Relaxed structures: ZnS0.0625Te0.9375/In0.125Al0.875P0.1875Sb0.8125 on GaAs0.125Sb0.875(110)

Each layer is strained to the substrate's lattice, and an alloy is one quasirandom cell.

Bulk ZnS0.0625Te0.9375, strained in its (110) plane (ZnS0.0625Te0.9375), relaxed in r2SCAN+rVV10:
{"group": "Pm", "cell": {"a": 8.539, "b": 8.559, "c": 12.104, "beta": 90.0}, "sites": [["S", "1b", 0.3748, 0.5, 0.1252], ["Te", "1a", 0.3743, 0, 0.1264], ["Te", "1a", 0.375, 0, 0.6249], ["Te", "1a", 0.8746, 0, 0.1248], ["Te", "1a", 0.8747, 0, 0.6253], ["Te", "1b", 0.3746, 0.5, 0.6246], ["Te", "1b", 0.8743, 0.5, 0.6254], ["Te", "1b", 0.875, 0.5, 0.124], ["Te", "2c", 0.1284, 0.2538, 0.8789], ["Te", "2c", 0.1289, 0.2527, 0.3713], ["Te", "2c", 0.6217, 0.2527, 0.371], ["Te", "2c", 0.6222, 0.2538, 0.8792], ["Zn", "1a", 0.1256, 0, 0.9998], ["Zn", "1a", 0.1268, 0, 0.4969], ["Zn", "1a", 0.6227, 0, 0.4964], ["Zn", "1a", 0.6229, 0, 0.0002], ["Zn", "1b", 0.1238, 0.5, 0.4992], ["Zn", "1b", 0.1442, 0.5, 0.0114], ["Zn", "1b", 0.6055, 0.5, 0.0117], ["Zn", "1b", 0.6246, 0.5, 0.4989], ["Zn", "2c", 0.3753, 0.2692, 0.2386], ["Zn", "2c", 0.3758, 0.2501, 0.7502], ["Zn", "2c", 0.8754, 0.252, 0.7537], ["Zn", "2c", 0.8757, 0.2508, 0.2497]]}

Bulk In0.125Al0.875P0.1875Sb0.8125, strained in its (110) plane (14 Al, 2 In, 3 P and 13 Sb atoms), relaxed in r2SCAN+rVV10:
32
Lattice="8.5588 0 0 0 12.104 0 0 0 8.6145" pbc="T T T"
P 6.416 4.622 0.988
P 2.142 4.558 1.068
Al 0.005 5.843 1.052
Al 4.276 5.841 1.052
P 2.231 10.484 1.071
Sb 6.33 10.519 1.075
In 0.14 11.972 1.061
Al 4.111 11.959 1.063
In 6.393 3.124 3.083
Al 2.155 3.183 3.061
Sb 0.037 7.517 3.144
Al 2.164 9.135 3.066
Sb 4.158 1.471 3.157
Sb 0.107 1.556 3.245
Sb 4.257 7.494 3.154
Al 6.415 9.016 3.222
Al 0.025 0.058 5.412
Al 4.254 0.064 5.408
Sb 2.151 4.525 5.381
Al 0.048 6.11 5.389
Al 4.236 6.107 5.388
Sb 2.143 10.555 5.396
Sb 6.419 10.599 5.383
Sb 6.412 4.62 5.471
Sb 0.01 1.638 7.541
Al 6.414 9.017 7.541
Sb 4.253 1.551 7.627
Sb 0.049 7.541 7.611
Sb 4.243 7.518 7.599
Al 2.152 3.171 7.699
Al 6.394 3.151 7.718
Al 2.163 9.144 7.704

A superlattice of the two layers (28 Al, 4 In, 6 P, 2 S, 26 Sb, 30 Te and 32 Zn atoms), relaxed in r2SCAN:
128
Lattice="8.5588 0 0 0 12.104 0 0 0 34.3075" pbc="T T T"
Zn 4.287 0.029 1.041
Zn 0.002 6.058 1.014
Te 2.119 4.461 1.107
Te 6.448 4.458 1.127
Zn 4.287 6.016 1.067
Te 2.11 10.634 1.127
Te 6.457 10.63 1.148
Zn 0.001 0.184 1.253
Te 4.281 1.483 3.229
Zn 1.975 2.84 3.23
Zn 6.588 2.833 3.239
Te 0.003 7.499 3.226
Te 4.28 7.503 3.243
Zn 2.141 9.021 3.226
Zn 6.421 9.015 3.233
S 0.004 1.473 3.274
Zn 0.008 0.084 5.225
Te 2.119 4.445 5.336
Te 6.446 4.447 5.34
Te 2.116 10.586 5.34
Te 6.453 10.59 5.334
Zn 0.005 6 5.377
Zn 4.281 5.962 5.358
Zn 4.283 12.063 5.353
Te 0.002 1.458 7.508
Te 4.28 1.463 7.509
Zn 2.135 2.975 7.513
Zn 6.426 2.975 7.515
Te 0.007 7.526 7.509
Te 4.283 7.516 7.508
Zn 2.133 9.075 7.515
Zn 6.438 9.071 7.497
Zn 0.007 6.004 9.645
Te 6.45 10.595 9.649
Te 2.118 4.439 9.689
Te 6.446 4.449 9.685
Zn 4.278 5.965 9.662
Te 2.112 10.591 9.683
Zn 4.28 12.063 9.663
Zn 0.003 0.084 9.789
S 8.554 1.457 11.746
Te 4.286 1.471 11.796
Zn 1.973 2.815 11.793
Zn 6.588 2.843 11.797
Te -0.001 7.531 11.783
Te 4.279 7.536 11.764
Zn 2.138 9.061 11.821
Zn 6.419 9.062 11.768
Zn 0.003 0.108 13.715
Zn 4.261 5.902 13.802
Te 2.114 4.405 13.899
Te 6.438 4.421 13.912
Zn 0.012 5.962 13.88
Te 6.457 10.582 13.904
Zn 4.281 12.066 13.937
Te 2.105 10.59 13.967
Te 0.014 1.608 15.922
Te 4.237 7.435 15.967
Te 0.052 7.478 16.038
Zn 6.415 8.963 16.032
Te 4.246 1.537 16.088
Zn 2.16 9.132 16.222
Zn 6.417 3.143 16.261
Zn 2.133 3.183 16.273
P 6.415 4.669 18.048
Al 4.277 5.861 18.132
P 2.24 10.5 18.131
Sb 6.31 10.502 18.081
In 0.124 11.932 18.126
Al 4.113 11.962 18.148
P 2.141 4.609 18.158
Al 0.001 5.855 18.159
Al 2.155 3.238 20.124
In 6.387 3.18 20.133
Al 2.167 9.192 20.13
Sb 4.156 1.521 20.201
Sb 0.034 7.583 20.196
Sb 4.258 7.553 20.199
Sb 0.103 1.604 20.253
Al 6.411 9.08 20.276
Al 0.023 0.11 22.44
Al 4.252 0.11 22.448
Sb 2.145 4.57 22.441
Al 4.235 6.149 22.43
Al 0.043 6.157 22.431
Sb 2.139 10.608 22.447
Sb 6.418 10.652 22.439
Sb 6.411 4.665 22.52
Sb 0.008 1.672 24.59
Sb 0.044 7.591 24.649
Sb 4.242 7.568 24.643
Al 6.412 9.072 24.596
Sb 4.253 1.596 24.661
Al 2.149 3.208 24.745
Al 2.158 9.192 24.739
Al 6.396 3.191 24.753
P 6.415 4.664 26.629
P 2.137 4.604 26.712
Al 0 5.884 26.696
Al 4.276 5.882 26.708
P 2.225 10.535 26.71
Al 4.107 12.006 26.71
Sb 6.326 10.564 26.753
In 0.133 12.031 26.757
In 6.39 3.163 28.715
Al 2.154 3.253 28.708
Al 2.167 9.158 28.672
Sb 4.146 1.528 28.795
Sb 0.04 7.549 28.787
Sb 4.25 7.512 28.829
Al 6.409 9.028 28.879
Sb 0.114 1.615 28.959
Al 4.255 0.088 31.02
Sb 2.151 4.609 31.021
Sb 2.146 10.593 30.962
Sb 6.414 10.642 31.014
Al 0.025 0.067 31.112
Sb 6.412 4.691 31.082
Al 0.034 6.182 31.057
Al 4.249 6.196 31.122
Sb 4.286 1.526 33.234
Al 2.136 3.036 33.159
Al 6.427 3.057 33.167
Al 2.133 9.147 33.206
Al 6.429 9.162 33.223
Sb 8.557 1.521 33.329
Sb 0.001 7.622 33.267
Sb 4.281 7.632 33.338
